Relaxed structures from a DFT study of one H2O molecule in porous organosilicate glass (SiCOH) with two methyl groups to three Si (modelled as Si27C18O45H54)

They can include metastable forms, forms that only their symmetry keeps from distorting, and reference structures, such as a clean host or a free molecule. Many lattices were held, and may come from another functional. Learned potentials proposed many of the starting structures, and made any amorphous part.

A cell of the film with one added H2O (18 C, 56 H, 46 O and 27 Si atoms), relaxed in r2SCAN+rVV10:
147
Lattice="12.8993 0.5674 -0.1927 0.5635 13.8189 0.6323 -0.2116 0.6282 13.1266" pbc="T T T"
H 8.147 2.701 0.057
O 0.858 2.926 0.456
H 3.858 0.409 0.624
O 10.206 6.733 0.59
C 7.571 2.089 0.759
H 6.563 2.505 0.84
O 1.052 12.339 0.781
Si 8.134 14.155 0.846
O 7.123 10.67 1.054
O 9.613 13.502 1.053
O 1.975 6.084 1.248
O 10.977 11.335 1.634
O 0.776 0.632 1.721
H 8.052 2.175 1.739
O 7.059 13.261 1.681
H 4.335 11.668 1.754
Si 0.512 2.212 1.857
O 12.435 6.709 2.008
O 11.865 3.093 2.063
Si 10.81 6.673 2.102
Si 10.623 12.848 2.126
Si 6.74 11.742 2.205
Si 0.699 12.959 2.244
O 11.984 13.708 2.183
H 1.063 8.847 2.318
Si 1.095 6.428 2.571
C 4.967 11.6 2.646
O 10.4 5.224 2.745
H 10.52 9.01 2.797
O 1.468 2.811 3.026
C 10.138 8.038 3.127
H 9.046 8.074 3.074
C 1.347 8.158 3.121
H 4.767 10.631 3.115
Si 11.197 3.936 3.289
H 4.677 12.388 3.349
H 2.394 8.346 3.379
H 2.373 11.547 3.352
O 7.7 11.43 3.487
H 0.734 10.94 3.601
C 1.342 11.849 3.554
O 9.962 12.815 3.596
H 7.219 2.904 3.739
O 1.547 5.384 3.742
H 0.734 8.383 3.999
H 5.617 2.258 4.139
O 10.171 2.996 4.099
Si 1.142 3.893 4.205
H 10.421 7.9 4.176
O 12.426 4.389 4.271
C 6.601 2.507 4.549
H 1.306 12.329 4.535
Si 8.68 12.276 4.468
H 12.58 1.197 4.62
H 11.866 13.845 4.858
O 7.835 13.56 5
H 2.363 0.501 5.13
Si 7.383 1.04 5.337
H 6.462 3.31 5.281
Si 10.378 1.978 5.368
O 1.944 3.52 5.541
H 9.829 10.362 5.478
C 12.23 14.538 5.621
O 8.957 1.279 5.663
H 3.881 1.028 5.879
C 9.295 11.241 5.853
C 2.818 0.843 6.066
H 8.473 10.899 6.488
H 9.986 11.82 6.475
H 12.503 13.97 6.516
Si 1.989 2.359 6.693
O 10.766 2.867 6.668
O 6.659 0.702 6.754
H 12.295 5.546 6.795
O 0.462 2.019 7.126
H 3.31 13.851 7.43
Si 12.034 3.255 7.601
C 12.189 5.079 7.779
H 8.025 3.303 7.949
O 2.757 2.998 7.972
Si 6.589 1.321 8.255
H 11.302 5.506 8.261
O 5.191 2.13 8.399
H 11.943 12.38 8.444
H 8.956 1.946 8.58
C 7.988 2.452 8.638
H 0.161 4.774 8.58
O 11.778 2.527 9.037
Si 3.827 2.616 9.128
H 10.312 12.332 9.147
C 11.336 12.688 9.301
H 11.32 13.783 9.327
H 4.463 4.935 9.569
H 7.868 2.841 9.655
O 7.147 13.874 9.911
O 3.228 1.372 10
C 4.136 4.089 10.182
H 9.525 5.915 10.251
Si 12.039 2.684 10.623
H 3.229 4.391 10.715
O 12.312 10.401 10.744
H 4.919 3.893 10.924
H 8.504 7.187 10.938
Si 12.035 12.014 10.854
O -0.044 3.515 11.046
H 7.211 9.15 11.107
H 9.783 3.433 11.234
C 9.151 6.342 11.186
H 3.665 7.254 11.152
O 0.109 0.928 11.333
H 9.942 1.674 11.383
O 0.559 12.148 11.416
O 11.388 8.059 11.549
Si 6.921 13.5 11.457
C 10.453 2.629 11.554
H 8.537 5.586 11.686
O 7.617 12.08 11.749
O 5.344 13.388 11.81
Si 12.349 9.296 11.932
O 1.18 5.62 12.03
H 5.753 9.548 12.037
Si 4.021 14.317 11.983
C 6.831 9.364 12.11
O 11.012 12.242 12.117
O 2.803 13.239 12.146
C 3.591 7.122 12.235
Si 10.538 6.864 12.268
H 2.506 9.98 12.348
Si 0.111 4.455 12.35
O 0.971 8.239 12.364
H 3.306 11.296 12.365
Si 1.198 13.286 12.364
O 7.571 14.676 12.382
O 11.564 5.628 12.541
H 4.178 6.241 12.511
H 10.613 2.728 12.634
O 3.339 10.369 12.649
H 4.421 2.268 12.747
H 4.031 8.001 12.713
H 6.99 8.483 12.739
C 3.555 1.603 12.819
Si 1.855 6.915 12.767
Si 7.648 10.843 12.811
H 2.659 2.229 12.882
O 9.219 10.549 13.131
O 11.794 10.025 13.289
Si 10.672 11.209 13.332

A cell of the film with one added H2O (18 C, 56 H, 46 O and 27 Si atoms), relaxed in r2SCAN+rVV10:
147
Lattice="12.8993 0.5674 -0.1927 0.5635 13.8189 0.6323 -0.2116 0.6282 13.1266" pbc="T T T"
H 8.148 2.752 0.015
Si 7.584 0.393 0.197
O 0.839 2.904 0.459
H 3.835 0.404 0.621
O 10.213 6.69 0.612
C 7.58 2.147 0.73
H 6.575 2.571 0.821
O 1.106 12.269 0.81
O 7.034 10.719 1.019
O 9.625 13.55 1.046
O 2.066 6.052 1.255
O 4.113 3.893 1.393
H 3.519 4.643 1.556
O 0.81 0.595 1.717
H 8.076 2.244 1.702
H 3.608 3.132 1.71
O 10.94 11.35 1.654
O 7.072 13.313 1.662
H 4.31 11.808 1.822
Si 0.519 2.169 1.853
O 12.489 6.627 1.95
O 11.882 3.034 2.09
Si 10.861 6.623 2.102
Si 10.622 12.88 2.12
Si 6.733 11.804 2.188
Si 0.722 12.922 2.249
O 12.008 13.698 2.165
H 1.035 8.802 2.299
Si 1.129 6.385 2.553
C 4.97 11.702 2.689
O 10.444 5.185 2.76
H 10.666 8.961 2.836
O 1.505 2.783 2.998
C 1.333 8.121 3.103
H 9.168 8.067 3.132
C 10.26 7.997 3.16
H 4.763 10.733 3.155
Si 11.228 3.893 3.312
H 2.371 8.335 3.374
H 2.376 11.539 3.421
O 7.723 11.458 3.438
H 4.726 12.486 3.413
H 0.737 10.912 3.622
C 1.336 11.828 3.589
O 9.956 12.879 3.592
H 7.262 2.889 3.693
O 1.593 5.346 3.722
H 0.706 8.331 3.976
H 5.649 2.289 4.095
O 10.203 2.972 4.136
Si 1.185 3.856 4.192
H 10.561 7.83 4.2
O 12.474 4.353 4.271
Si 8.683 12.296 4.449
C 6.637 2.517 4.509
H 12.585 1.129 4.636
H 1.264 12.311 4.567
H 11.86 13.797 4.846
O 7.812 13.547 5.018
H 2.434 0.465 5.152
H 6.513 3.335 5.228
Si 7.379 1.047 5.328
Si 10.391 1.924 5.385
H 9.867 10.374 5.404
O 2.001 3.484 5.516
C 12.226 14.474 5.622
O 8.957 1.248 5.663
C 9.312 11.229 5.803
H 3.949 1.032 5.88
C 2.892 0.829 6.079
H 8.492 10.85 6.42
H 9.985 11.801 6.45
H 12.486 13.889 6.51
O 6.634 0.756 6.744
Si 2.035 2.337 6.686
O 10.796 2.78 6.7
H 12.258 5.479 6.786
O 0.502 1.982 7.086
H 3.407 13.845 7.454
Si 12.081 3.186 7.602
C 12.195 5.013 7.774
H 8.016 3.353 7.917
O 2.766 3.008 7.967
Si 6.593 1.367 8.25
H 11.313 5.416 8.282
O 5.199 2.17 8.438
H 8.965 2.008 8.549
H 0.178 4.733 8.546
H 11.927 12.35 8.468
C 7.993 2.506 8.611
O 11.876 2.446 9.039
Si 3.818 2.641 9.147
H 10.293 12.309 9.165
C 11.316 12.664 9.32
H 11.302 13.76 9.338
H 7.876 2.901 9.627
H 4.43 4.964 9.597
O 7.18 13.911 9.896
O 3.211 1.39 10.001
C 4.085 4.12 10.204
H 9.453 5.909 10.267
Si 12.06 2.652 10.631
H 3.157 4.417 10.702
O 12.29 10.39 10.784
Si 12.017 12.005 10.88
O -0.023 3.488 11.041
H 4.836 3.935 10.98
H 8.434 7.146 11.017
H 9.792 3.457 11.132
H 3.577 7.349 11.086
H 7.28 9.165 11.113
C 9.104 6.308 11.225
H 9.914 1.699 11.316
O 0.083 0.907 11.434
O 0.532 12.153 11.43
Si 6.936 13.547 11.442
C 10.434 2.648 11.491
O 11.321 8.061 11.551
O 7.026 0.9 11.733
H 8.521 5.531 11.729
O 7.628 12.123 11.74
O 5.361 13.429 11.786
H 5.756 9.615 11.883
O 1.194 5.592 12.048
Si 12.293 9.283 11.968
Si 4.013 14.32 11.976
C 6.814 9.415 12.071
O 10.985 12.233 12.139
O 2.805 13.242 12.132
C 3.548 7.2 12.169
Si 0.113 4.432 12.343
Si 10.514 6.838 12.271
H 4.186 6.347 12.418
O 0.887 8.19 12.446
Si 1.214 13.256 12.387
O 11.563 5.615 12.507
H 10.554 2.761 12.575
H 3.963 8.092 12.648
H 6.89 8.545 12.73
C 3.538 1.601 12.817
H 4.391 2.285 12.764
Si 1.843 6.909 12.758
Si 7.613 10.892 12.804
H 2.633 2.216 12.868
O 9.165 10.573 13.175
O 11.725 10.008 13.322
Si 10.629 11.215 13.358

A cell of the film with one added H2O (18 C, 56 H, 46 O and 27 Si atoms), relaxed in r2SCAN+rVV10:
147
Lattice="12.8993 0.5674 -0.1927 0.5635 13.8189 0.6323 -0.2116 0.6282 13.1266" pbc="T T T"
H 8.152 2.701 0.066
O 0.837 2.935 0.451
H 3.853 0.384 0.59
O 10.153 6.688 0.577
C 7.605 2.086 0.789
O 1.095 12.281 0.785
H 6.599 2.499 0.907
Si 8.15 14.155 0.87
O 7.019 10.672 1.06
O 9.623 13.483 1.068
O 1.949 6.131 1.227
O 0.809 0.619 1.681
H 8.123 2.174 1.75
O 10.994 11.328 1.696
O 7.072 13.263 1.705
Si 0.513 2.191 1.841
H 4.332 11.781 1.944
O 12.397 6.653 1.97
O 11.862 3.04 2.057
Si 10.772 6.612 2.082
Si 10.651 12.858 2.143
Si 6.757 11.752 2.244
Si 0.731 12.942 2.232
O 12.015 13.711 2.152
H 0.92 8.843 2.333
Si 1.043 6.423 2.546
O 10.369 5.156 2.714
H 10.487 8.941 2.811
C 5.011 11.652 2.794
O 1.461 2.797 3.015
H 9.018 7.998 3.094
C 10.111 7.964 3.132
C 1.228 8.153 3.124
H 4.803 10.677 3.246
Si 11.186 3.886 3.275
H 2.264 8.376 3.396
H 2.394 11.553 3.38
O 7.793 11.409 3.456
H 4.79 12.425 3.537
H 0.755 10.943 3.619
C 1.361 11.854 3.566
O 10.005 12.863 3.622
H 7.323 2.856 3.741
O 1.523 5.379 3.704
H 0.603 8.34 4.003
H 5.711 2.198 4.075
O 10.184 2.941 4.106
Si 1.123 3.892 4.179
O 12.41 4.377 4.246
H 10.406 7.811 4.176
C 6.676 2.456 4.526
Si 8.744 12.249 4.475
H 1.316 12.342 4.543
H 12.629 1.167 4.601
H 11.922 13.819 4.813
H 2.467 0.593 5.015
O 7.864 13.492 5.046
H 6.5 3.26 5.249
Si 7.432 0.995 5.351
Si 10.427 1.915 5.365
H 9.949 10.334 5.407
O 1.916 3.548 5.528
C 12.282 14.492 5.595
O 9.008 1.217 5.682
H 3.974 1.135 5.776
C 9.385 11.177 5.817
C 2.921 0.903 5.963
H 8.57 10.78 6.43
H 10.053 11.748 6.471
H 12.569 13.898 6.469
Si 2.055 2.368 6.649
O 10.843 2.803 6.66
O 6.69 0.7 6.766
H 12.355 5.485 6.766
O 0.55 1.947 7.137
H 3.435 13.874 7.286
Si 12.108 3.198 7.59
C 12.273 5.021 7.753
O 2.819 3.028 7.918
H 8.006 3.34 7.898
Si 6.626 1.329 8.261
H 11.398 5.447 8.256
O 5.214 2.105 8.427
H 0.259 4.715 8.532
H 11.777 12.479 8.486
O 1.39 12.905 8.532
H 1.251 13.865 8.497
H 8.982 2.025 8.552
C 8.001 2.505 8.606
O 11.863 2.47 9.028
Si 3.843 2.631 9.112
H 10.163 12.325 9.238
C 11.174 12.725 9.364
H 11.108 13.817 9.422
H 4.514 4.944 9.548
H 1.344 12.672 9.47
H 7.875 2.914 9.615
O 7.237 13.892 9.928
O 3.182 1.416 9.976
C 4.163 4.107 10.161
H 9.489 5.874 10.233
Si 12.041 2.678 10.623
H 3.256 4.427 10.684
O 12.224 10.438 10.757
H 4.934 3.898 10.912
H 8.428 7.098 10.943
Si 11.951 12.05 10.877
O -0.047 3.514 11.036
H 9.764 3.458 11.125
H 3.584 7.381 11.116
C 9.112 6.279 11.178
H 7.368 9.142 11.153
H 9.907 1.702 11.319
O 0.072 0.936 11.423
O 0.489 12.202 11.378
C 10.417 2.658 11.485
O 11.267 8.095 11.523
Si 6.928 13.529 11.461
H 8.536 5.495 11.68
O 5.339 13.439 11.741
O 7.593 12.098 11.782
Si 12.261 9.307 11.919
H 5.814 9.524 11.901
Si 3.991 14.325 11.937
O 1.204 5.605 12.022
C 6.877 9.366 12.105
O 2.775 13.25 12.078
Si 10.491 6.853 12.244
C 3.527 7.244 12.2
O 10.987 12.267 12.188
Si 0.111 4.461 12.335
O 0.863 8.21 12.328
Si 1.189 13.279 12.366
O 7.567 14.69 12.412
O 11.57 5.661 12.501
H 4.175 6.406 12.473
H 10.543 2.78 12.568
H 4.399 2.257 12.719
Si 1.804 6.946 12.741
H 3.917 8.146 12.679
C 3.535 1.587 12.792
H 6.982 8.498 12.762
Si 7.616 10.869 12.847
H 2.638 2.209 12.876
O 9.175 10.596 13.222
O 11.734 10.009 13.303
Si 10.648 11.22 13.388

A cell of the film with one added H2O (18 C, 56 H, 46 O and 27 Si atoms), relaxed in r2SCAN+rVV10:
147
Lattice="12.8993 0.5674 -0.1927 0.5635 13.8189 0.6323 -0.2116 0.6282 13.1266" pbc="T T T"
H 8.228 2.721 0.078
Si 7.53 0.387 0.205
O 0.879 2.927 0.403
H 3.63 0.296 0.542
C 7.573 2.142 0.737
H 6.583 2.61 0.735
O 10.223 6.688 0.654
O 1.054 12.271 0.693
O 7.044 10.772 1.024
O 9.549 13.508 1.064
O 2.039 6.081 1.214
O 0.796 0.581 1.592
O 10.922 11.346 1.669
O 6.974 13.364 1.678
Si 0.538 2.155 1.771
H 7.977 2.215 1.752
H 4.291 11.709 1.825
O 11.907 3.041 2.01
O 12.501 6.601 1.985
Si 10.877 6.599 2.141
Si 0.69 12.916 2.142
Si 10.6 12.88 2.117
O 11.979 13.714 2.083
Si 6.698 11.832 2.205
H 4.651 1.075 2.329
H 1.041 8.765 2.391
Si 1.154 6.344 2.553
C 4.945 11.654 2.703
O 10.459 5.15 2.779
H 3.344 1.67 2.912
O 1.538 2.699 2.943
H 10.668 8.929 2.883
O 4.121 1.133 3.136
H 9.192 8.015 3.224
C 10.285 7.961 3.22
C 1.36 8.06 3.166
H 4.784 10.682 3.181
Si 11.261 3.845 3.272
H 2.336 11.502 3.286
H 2.402 8.274 3.422
O 7.717 11.533 3.441
H 4.656 12.443 3.405
H 0.686 10.914 3.528
C 1.306 11.815 3.473
O 9.984 12.899 3.607
O 1.637 5.264 3.678
H 7.401 3.028 3.792
O 10.253 2.88 4.068
Si 1.229 3.776 4.145
H 0.75 8.237 4.058
O 12.519 4.274 4.23
H 5.762 2.518 4.267
H 10.617 7.799 4.251
H 1.27 12.308 4.448
Si 8.671 12.38 4.451
H 12.656 1.096 4.647
C 6.786 2.671 4.624
O 7.825 13.677 4.948
H 11.935 13.74 4.91
Si 7.442 1.113 5.338
Si 10.453 1.899 5.369
H 6.773 3.46 5.384
O 2.052 3.378 5.454
H 9.764 10.45 5.497
O 9.033 1.207 5.684
C 12.303 14.448 5.658
H 3.943 0.903 5.911
C 9.235 11.34 5.853
H 2.973 14.097 5.948
C 2.898 0.732 6.184
H 8.39 11.016 6.468
H 9.916 11.911 6.493
O 10.839 2.84 6.631
H 12.574 13.898 6.564
O 6.686 0.769 6.738
Si 2.07 2.291 6.681
H 12.346 5.513 6.723
O 0.532 1.992 7.11
Si 12.102 3.234 7.567
H 3.435 13.83 7.64
C 12.261 5.061 7.716
O 2.815 3.028 7.923
H 8.091 3.343 7.938
Si 6.633 1.375 8.244
H 11.387 5.496 8.212
O 5.249 2.198 8.427
H 11.697 12.304 8.438
H 0.247 4.763 8.492
H 9.007 1.977 8.574
C 8.044 2.493 8.627
O 11.822 2.518 9.005
Si 3.847 2.638 9.11
H 10.106 12.273 9.229
C 11.135 12.637 9.316
H 11.115 13.732 9.306
H 7.922 2.885 9.643
H 4.456 4.947 9.634
O 3.232 1.365 9.925
O 7.192 13.918 9.89
C 4.094 4.091 10.211
H 9.428 5.912 10.313
Si 12.055 2.69 10.593
H 3.159 4.383 10.7
O 12.227 10.412 10.771
Si 11.928 12.022 10.85
O -0.044 3.535 11.003
H 4.836 3.876 10.989
H 8.398 7.125 11.088
H 3.547 7.428 11.055
H 7.267 9.18 11.139
H 9.788 3.438 11.186
O 0.122 0.953 11.343
H 9.952 1.68 11.335
C 9.088 6.299 11.279
O 0.441 12.213 11.306
Si 6.922 13.54 11.426
C 10.459 2.637 11.508
O 11.283 8.082 11.566
O 6.968 0.902 11.743
O 7.64 12.133 11.736
O 5.341 13.388 11.738
H 8.529 5.507 11.788
H 5.738 9.669 11.874
Si 3.985 14.273 11.891
O 1.199 5.626 11.999
Si 12.265 9.305 11.956
O 2.767 13.2 12.007
C 3.529 7.264 12.136
C 6.788 9.446 12.086
O 10.958 12.253 12.157
Si 0.121 4.468 12.309
Si 10.507 6.85 12.303
Si 1.177 13.269 12.275
H 4.187 6.421 12.364
O 0.867 8.219 12.394
O 11.58 5.642 12.515
H 10.614 2.734 12.589
H 3.937 8.154 12.623
Si 1.827 6.946 12.732
C 3.472 1.527 12.757
H 4.392 2.12 12.79
H 2.622 2.217 12.757
H 6.832 8.579 12.752
Si 7.609 10.913 12.814
O 9.156 10.568 13.181
O 11.723 10.024 13.323
Si 10.618 11.22 13.369

A cell of the film with one added H2O (18 C, 56 H, 46 O and 27 Si atoms), relaxed in r2SCAN+rVV10:
147
Lattice="12.8993 0.5674 -0.1927 0.5635 13.8189 0.6323 -0.2116 0.6282 13.1266" pbc="T T T"
H 8.13 2.778 0.046
Si 7.584 0.415 0.243
O 11.943 9.406 0.259
O 0.856 2.926 0.509
H 3.836 0.416 0.679
O 10.217 6.696 0.664
C 7.578 2.171 0.772
H 6.573 2.59 0.881
O 1.102 12.295 0.863
O 7.041 10.743 1.081
O 9.627 13.576 1.096
O 2.071 6.072 1.319
O 4.143 3.909 1.457
H 3.573 4.674 1.635
H 8.091 2.271 1.734
H 3.605 3.158 1.741
O 10.945 11.38 1.712
O 7.073 13.338 1.713
O 0.812 0.621 1.771
Si 0.528 2.196 1.904
H 4.312 11.825 1.873
O 12.492 6.658 2.01
O 11.892 3.07 2.139
Si 10.863 6.649 2.155
Si 6.735 11.831 2.245
Si 10.623 12.911 2.174
O 12.008 13.732 2.218
Si 0.721 12.949 2.302
H 1.039 8.824 2.363
Si 1.132 6.408 2.616
C 4.972 11.724 2.742
O 10.455 5.216 2.831
H 10.643 8.997 2.843
O 1.516 2.808 3.049
H 9.15 8.097 3.138
C 10.242 8.037 3.182
C 1.337 8.143 3.167
H 4.768 10.755 3.21
Si 11.24 3.919 3.369
H 2.374 8.359 3.44
O 7.723 11.492 3.498
H 2.373 11.566 3.474
H 4.721 12.509 3.463
C 1.333 11.855 3.641
O 9.958 12.912 3.645
H 7.246 2.918 3.739
H 0.734 10.939 3.676
O 1.594 5.368 3.786
H 0.708 8.352 4.039
H 5.636 2.347 4.19
O 10.215 2.99 4.187
H 10.53 7.896 4.23
Si 1.196 3.874 4.251
O 12.486 4.366 4.333
Si 8.682 12.338 4.504
C 6.638 2.562 4.575
H 1.262 12.34 4.618
H 12.587 1.142 4.711
H 11.857 13.817 4.918
O 7.813 13.596 5.06
H 2.439 0.466 5.219
H 6.546 3.387 5.289
Si 7.379 1.087 5.384
Si 10.395 1.954 5.445
H 9.847 10.415 5.482
O 2.018 3.493 5.569
O 8.956 1.286 5.725
C 12.224 14.493 5.693
H 3.957 1.029 5.946
C 9.304 11.282 5.87
C 2.898 0.834 6.144
H 8.483 10.924 6.498
H 9.987 11.856 6.506
H 12.476 13.909 6.584
Si 2.046 2.348 6.741
O 6.632 0.78 6.796
O 10.806 2.818 6.755
H 12.308 5.506 6.856
O 0.51 1.998 7.135
H 3.406 13.855 7.524
Si 12.096 3.209 7.657
C 12.236 5.034 7.841
O 2.774 3.019 8.024
H 8.063 3.335 7.982
Si 6.596 1.377 8.307
H 11.361 5.451 8.351
O 5.212 2.197 8.5
H 11.913 12.356 8.522
H 8.973 1.971 8.63
H 0.224 4.735 8.616
C 8.012 2.492 8.679
O 11.888 2.467 9.092
Si 3.826 2.656 9.206
H 10.284 12.306 9.228
C 11.305 12.671 9.376
H 11.282 13.766 9.386
H 7.892 2.892 9.692
H 4.432 4.98 9.664
O 7.167 13.914 9.945
O 3.224 1.401 10.057
C 4.084 4.134 10.267
H 9.486 5.944 10.301
Si 12.074 2.678 10.684
H 3.153 4.431 10.761
O 12.301 10.414 10.848
Si 12.018 12.027 10.936
H 4.831 3.948 11.046
O -0.006 3.513 11.092
H 8.454 7.166 11.058
H 9.808 3.487 11.182
H 3.585 7.378 11.152
H 7.299 9.153 11.204
C 9.128 6.33 11.261
H 9.926 1.729 11.375
O 0.099 0.937 11.49
C 10.448 2.678 11.545
O 0.528 12.187 11.478
Si 6.935 13.554 11.494
O 11.335 8.084 11.615
O 7.028 0.911 11.78
H 8.545 5.543 11.75
O 7.63 12.131 11.794
O 5.363 13.434 11.85
Si 12.304 9.308 12.033
H 5.769 9.617 11.954
Si 4.018 14.332 12.034
O 1.204 5.621 12.103
C 3.558 7.227 12.235
C 6.826 9.419 12.153
O 10.989 12.256 12.196
O 2.808 13.256 12.189
Si 10.528 6.855 12.323
Si 0.128 4.456 12.395
Si 1.217 13.28 12.441
H 4.195 6.372 12.481
O 0.898 8.217 12.515
H 10.568 2.797 12.629
O 11.577 5.633 12.56
H 3.973 8.117 12.716
H 4.396 2.297 12.823
Si 1.853 6.934 12.824
H 6.897 8.562 12.829
C 3.542 1.613 12.874
H 2.637 2.229 12.923
Si 7.618 10.909 12.868
O 9.172 10.596 13.237
Si 10.636 11.241 13.418

A cell of the film with one added H2O (18 C, 56 H, 46 O and 27 Si atoms), relaxed in r2SCAN+rVV10:
147
Lattice="12.8993 0.5674 -0.1927 0.5635 13.8189 0.6323 -0.2116 0.6282 13.1266" pbc="T T T"
Si 7.631 0.365 0.138
O 0.864 2.868 0.379
H 3.905 0.453 0.552
O 10.222 6.666 0.554
C 7.65 2.117 0.686
O 1.124 12.275 0.744
H 6.645 2.542 0.766
O 7.053 10.705 0.968
O 9.666 13.513 0.982
O 2.015 6.028 1.217
O 10.986 11.329 1.613
O 7.11 13.3 1.605
O 0.843 0.582 1.673
H 8.132 2.198 1.666
Si 0.548 2.158 1.786
H 4.34 11.824 1.757
O 11.902 3.02 2.008
O 12.463 6.622 1.963
Si 10.835 6.593 2.059
Si 6.759 11.794 2.134
Si 10.66 12.858 2.071
O 12.038 13.688 2.119
Si 0.753 12.913 2.192
H 1.003 8.788 2.285
Si 1.116 6.369 2.528
C 4.994 11.709 2.628
O 10.425 5.14 2.694
H 10.546 8.927 2.754
O 1.509 2.786 2.939
H 9.08 7.985 3.052
C 10.174 7.956 3.094
C 1.337 8.106 3.074
H 4.773 10.742 3.092
Si 11.231 3.857 3.235
H 2.386 8.322 3.299
H 2.406 11.515 3.349
O 7.747 11.444 3.383
H 4.754 12.496 3.351
H 0.766 10.89 3.548
C 1.367 11.805 3.52
O 9.983 12.864 3.536
H 7.311 2.89 3.661
O 1.578 5.345 3.719
H 5.693 2.279 4.05
O 10.217 2.91 4.048
H 0.751 8.31 3.976
Si 1.173 3.837 4.138
H 10.468 7.823 4.14
O 12.463 4.319 4.212
Si 8.708 12.284 4.392
C 6.679 2.511 4.468
H 1.298 12.281 4.502
H 12.61 1.099 4.561
H 11.89 13.743 4.836
O 7.839 13.544 4.946
H 2.44 0.408 5.115
H 6.548 3.321 5.195
Si 7.414 1.029 5.274
Si 10.421 1.899 5.322
H 9.879 10.364 5.361
O 1.987 3.445 5.463
O 8.991 1.218 5.62
C 12.263 14.448 5.583
H 3.957 0.987 5.83
C 9.328 11.224 5.754
C 2.901 0.784 6.035
H 2.885 5.988 6.326
H 8.506 10.852 6.371
H 10.003 11.796 6.399
H 12.546 13.896 6.485
Si 2.039 2.292 6.626
O 10.825 2.791 6.614
O 6.66 0.726 6.682
H 12.317 5.467 6.715
O 0.523 1.937 7.067
O 3.072 5.878 7.267
H 2.927 4.931 7.422
H 3.418 13.809 7.42
Si 12.096 3.18 7.545
C 12.261 5.004 7.705
H 8.05 3.328 7.842
O 2.8 3.009 7.877
Si 6.622 1.344 8.184
H 11.399 5.433 8.227
O 5.221 2.142 8.36
H 11.931 12.35 8.418
H 8.988 1.981 8.491
C 8.019 2.486 8.542
H 0.262 4.712 8.457
O 11.847 2.453 8.98
Si 3.854 2.642 9.069
H 10.307 12.29 9.134
C 11.328 12.656 9.278
H 11.302 13.752 9.3
H 4.462 4.978 9.445
H 7.897 2.889 9.553
O 7.21 13.897 9.839
O 3.226 1.413 9.935
C 4.135 4.148 10.081
H 9.499 5.887 10.203
Si 12.056 2.652 10.571
H 3.215 4.458 10.588
O 12.314 10.383 10.732
H 4.905 3.978 10.842
Si 12.049 11.998 10.829
O -0.022 3.487 10.972
H 8.456 7.103 10.953
H 9.795 3.455 11.099
H 3.608 7.335 11.088
H 7.332 9.134 11.08
C 9.14 6.276 11.161
H 9.921 1.696 11.278
O 0.086 0.904 11.357
O 0.567 12.148 11.366
Si 6.958 13.539 11.385
C 10.441 2.646 11.45
O 11.329 8.055 11.495
O 7.061 0.887 11.677
H 8.567 5.487 11.659
O 7.633 12.109 11.688
O 5.38 13.449 11.721
H 5.8 9.562 11.847
Si 12.315 9.268 11.909
Si 4.035 14.344 11.912
O 1.236 5.565 11.989
C 6.863 9.385 12.036
O 11.029 12.23 12.098
O 2.825 13.272 12.077
Si 10.538 6.824 12.216
C 3.566 7.192 12.172
Si 0.141 4.419 12.28
Si 1.232 13.263 12.322
H 4.218 6.352 12.43
O 0.905 8.164 12.378
H 10.574 2.757 12.533
O 11.602 5.616 12.464
C 3.591 1.637 12.743
H 4.458 2.3 12.654
Si 1.852 6.886 12.732
H 3.964 8.091 12.652
H 6.958 8.525 12.705
H 2.698 2.267 12.813
Si 7.638 10.88 12.755
H 8.019 3.353 13.111
O 9.194 10.583 13.126
O 11.751 9.99 13.268
Si 10.667 11.205 13.31
